Relaxed structures from a DFT study of Al(N(CH3)3) adsorbed on Ru(0001)

They can include metastable forms and reference structures, such as a clean host or a free molecule. Learned potentials proposed many of the starting structures, and made any amorphous part.

A slab (AlC3H9NRu64), relaxed in rev-vdW-DF2 with the first 32 atoms held:
78
Lattice="10.8425 0 0 -5.4212 9.3898 0 0 0 25" pbc="T T F"
Ru 0 1.565 6
Ru 2.711 1.565 6
Ru 5.421 1.565 6
Ru 8.132 1.565 6
Ru -1.355 3.912 6
Ru 1.355 3.912 6
Ru 4.066 3.912 6
Ru 6.777 3.912 6
Ru -2.711 6.26 6
Ru 0 6.26 6
Ru 2.711 6.26 6
Ru 5.421 6.26 6
Ru -4.066 8.607 6
Ru -1.355 8.607 6
Ru 1.355 8.607 6
Ru 4.066 8.607 6
Ru 1.355 0.783 8.138
Ru 4.066 0.783 8.138
Ru 6.777 0.783 8.138
Ru 9.487 0.783 8.138
Ru 0 3.13 8.138
Ru 2.711 3.13 8.138
Ru 5.421 3.13 8.138
Ru 8.132 3.13 8.138
Ru -1.355 5.477 8.138
Ru 1.355 5.477 8.138
Ru 4.066 5.477 8.138
Ru 6.777 5.477 8.138
Ru -2.711 7.825 8.138
Ru 0 7.825 8.138
Ru 2.711 7.825 8.138
Ru 5.421 7.825 8.138
Ru 0.002 1.567 10.254
Ru 2.716 1.562 10.279
Ru 5.43 1.571 10.256
Ru 8.139 1.563 10.271
Ru -1.356 3.913 10.28
Ru 1.355 3.909 10.254
Ru 4.079 3.909 10.256
Ru 6.788 3.912 10.28
Ru -2.704 6.25 10.28
Ru 0.006 6.255 10.271
Ru 2.716 6.256 10.27
Ru 5.428 6.256 10.268
Ru -4.056 8.598 10.256
Ru -1.356 8.597 10.256
Ru 1.36 8.605 10.268
Ru 4.072 8.605 10.27
Ru 4.151 0.733 12.348
Ru 6.774 0.783 12.334
Ru 9.494 0.784 12.336
Ru 0.001 3.129 12.339
Ru 5.428 3.13 12.339
Ru 8.134 3.119 12.339
Ru -1.345 5.481 12.339
Ru 1.357 5.471 12.336
Ru 4.069 5.475 12.334
Ru 6.775 5.479 12.338
Ru -2.707 7.819 12.339
Ru -0.001 7.827 12.335
Ru 2.711 7.825 12.33
Ru 5.425 7.823 12.334
Ru 1.275 0.733 12.351
Ru 2.713 3.223 12.353
Al 2.715 1.561 14.157
N 2.722 1.504 16.18
H -3.62 8.984 16.206
H -1.837 8.957 16.199
H 0.616 1.72 16.277
H 4.834 1.656 16.259
H 3.967 3.214 16.313
H 1.53 3.251 16.323
C 2.702 0.079 16.606
C 1.513 2.212 16.677
C 3.956 2.175 16.667
H 2.705 0.018 17.707
H 1.493 2.191 17.779
H 3.984 2.152 17.769

A slab (AlC3H9NRu64), relaxed in rev-vdW-DF2 with the first 32 atoms held:
78
Lattice="10.8425 0 0 -5.4212 9.3898 0 0 0 25" pbc="T T F"
Ru 0 1.565 6
Ru 2.711 1.565 6
Ru 5.421 1.565 6
Ru 8.132 1.565 6
Ru -1.355 3.912 6
Ru 1.355 3.912 6
Ru 4.066 3.912 6
Ru 6.777 3.912 6
Ru -2.711 6.26 6
Ru 0 6.26 6
Ru 2.711 6.26 6
Ru 5.421 6.26 6
Ru -4.066 8.607 6
Ru -1.355 8.607 6
Ru 1.355 8.607 6
Ru 4.066 8.607 6
Ru 1.355 0.783 8.138
Ru 4.066 0.783 8.138
Ru 6.777 0.783 8.138
Ru 9.487 0.783 8.138
Ru 0 3.13 8.138
Ru 2.711 3.13 8.138
Ru 5.421 3.13 8.138
Ru 8.132 3.13 8.138
Ru -1.355 5.477 8.138
Ru 1.355 5.477 8.138
Ru 4.066 5.477 8.138
Ru 6.777 5.477 8.138
Ru -2.711 7.825 8.138
Ru 0 7.825 8.138
Ru 2.711 7.825 8.138
Ru 5.421 7.825 8.138
Ru -0.001 1.554 10.256
Ru 2.715 1.562 10.268
Ru 5.427 1.562 10.27
Ru 8.141 1.555 10.256
Ru -1.35 3.91 10.279
Ru 1.364 3.918 10.256
Ru 4.073 3.91 10.271
Ru 6.779 3.915 10.254
Ru -2.711 6.257 10.254
Ru 0.013 6.256 10.256
Ru 2.723 6.259 10.28
Ru 5.421 6.26 10.28
Ru -4.06 8.602 10.271
Ru -1.35 8.603 10.27
Ru 1.362 8.603 10.268
Ru 4.072 8.597 10.28
Ru 1.354 0.784 12.335
Ru 4.066 0.782 12.33
Ru 6.78 0.78 12.334
Ru 9.491 0.777 12.339
Ru 0.085 3.081 12.348
Ru 2.708 3.13 12.334
Ru 5.428 3.132 12.336
Ru 1.362 5.477 12.339
Ru 4.068 5.467 12.339
Ru 6.778 5.476 12.339
Ru -2.709 7.818 12.336
Ru 0.003 7.823 12.335
Ru 2.708 7.826 12.338
Ru 5.431 7.828 12.339
Ru 8.051 3.081 12.352
Ru -1.353 5.571 12.353
Al -1.351 3.908 14.156
H -0.574 1.893 16.218
H 8.489 2.019 16.242
N -1.328 3.874 16.18
H 0.79 3.91 16.235
H 7.424 4.209 16.294
H 0.012 5.515 16.275
H -2.419 5.687 16.306
C 9.42 2.459 16.626
C -0.053 4.482 16.644
C -2.491 4.656 16.677
H 9.432 2.414 17.728
H -0.015 4.474 17.746
H -2.5 4.652 17.78

A slab (AlC3H9NRu64), relaxed in rev-vdW-DF2 with the first 32 atoms held:
78
Lattice="10.8425 0 0 -5.4212 9.3898 0 0 0 25" pbc="T T F"
Ru 0 1.565 6
Ru 2.711 1.565 6
Ru 5.421 1.565 6
Ru 8.132 1.565 6
Ru -1.355 3.912 6
Ru 1.355 3.912 6
Ru 4.066 3.912 6
Ru 6.777 3.912 6
Ru -2.711 6.26 6
Ru 0 6.26 6
Ru 2.711 6.26 6
Ru 5.421 6.26 6
Ru -4.066 8.607 6
Ru -1.355 8.607 6
Ru 1.355 8.607 6
Ru 4.066 8.607 6
Ru 1.355 0.783 8.138
Ru 4.066 0.783 8.138
Ru 6.777 0.783 8.138
Ru 9.487 0.783 8.138
Ru 0 3.13 8.138
Ru 2.711 3.13 8.138
Ru 5.421 3.13 8.138
Ru 8.132 3.13 8.138
Ru -1.355 5.477 8.138
Ru 1.355 5.477 8.138
Ru 4.066 5.477 8.138
Ru 6.777 5.477 8.138
Ru -2.711 7.825 8.138
Ru 0 7.825 8.138
Ru 2.711 7.825 8.138
Ru 5.421 7.825 8.138
Ru 0.006 1.551 10.242
Ru -2.714 6.262 10.242
Ru 2.726 6.262 10.241
Ru 2.717 1.559 10.272
Ru 5.426 1.562 10.272
Ru 8.137 1.562 10.272
Ru -1.352 3.908 10.263
Ru 1.36 3.91 10.262
Ru 4.074 3.909 10.272
Ru 6.781 3.908 10.273
Ru 0.005 6.259 10.263
Ru 5.428 6.258 10.275
Ru -4.061 8.602 10.275
Ru -1.349 8.605 10.273
Ru 1.361 8.604 10.272
Ru 4.074 8.602 10.273
Ru 1.363 0.785 12.332
Ru 4.064 0.782 12.337
Ru 6.78 0.78 12.335
Ru 9.486 0.779 12.332
Ru 0.005 3.063 12.348
Ru 2.712 3.13 12.341
Ru 5.421 3.132 12.337
Ru 8.135 3.131 12.344
Ru 1.416 5.507 12.345
Ru 4.067 5.47 12.332
Ru 6.778 5.47 12.332
Ru -2.703 7.828 12.332
Ru 0.001 7.821 12.344
Ru 2.712 7.827 12.331
Ru 5.424 7.823 12.335
Ru -1.407 5.508 12.353
Al 0.009 4.691 14.191
H 2.32 4.328 16.025
H 1.334 2.847 16.123
N 0.233 4.659 16.201
H 1.261 6.511 16.184
H -1.08 3.01 16.418
H -0.504 6.637 16.412
C 1.453 3.866 16.515
H -1.859 4.612 16.543
C 0.391 6.059 16.678
C -0.967 4.029 16.811
H 1.605 3.836 17.607
H 0.532 6.067 17.772
H -0.857 3.997 17.908
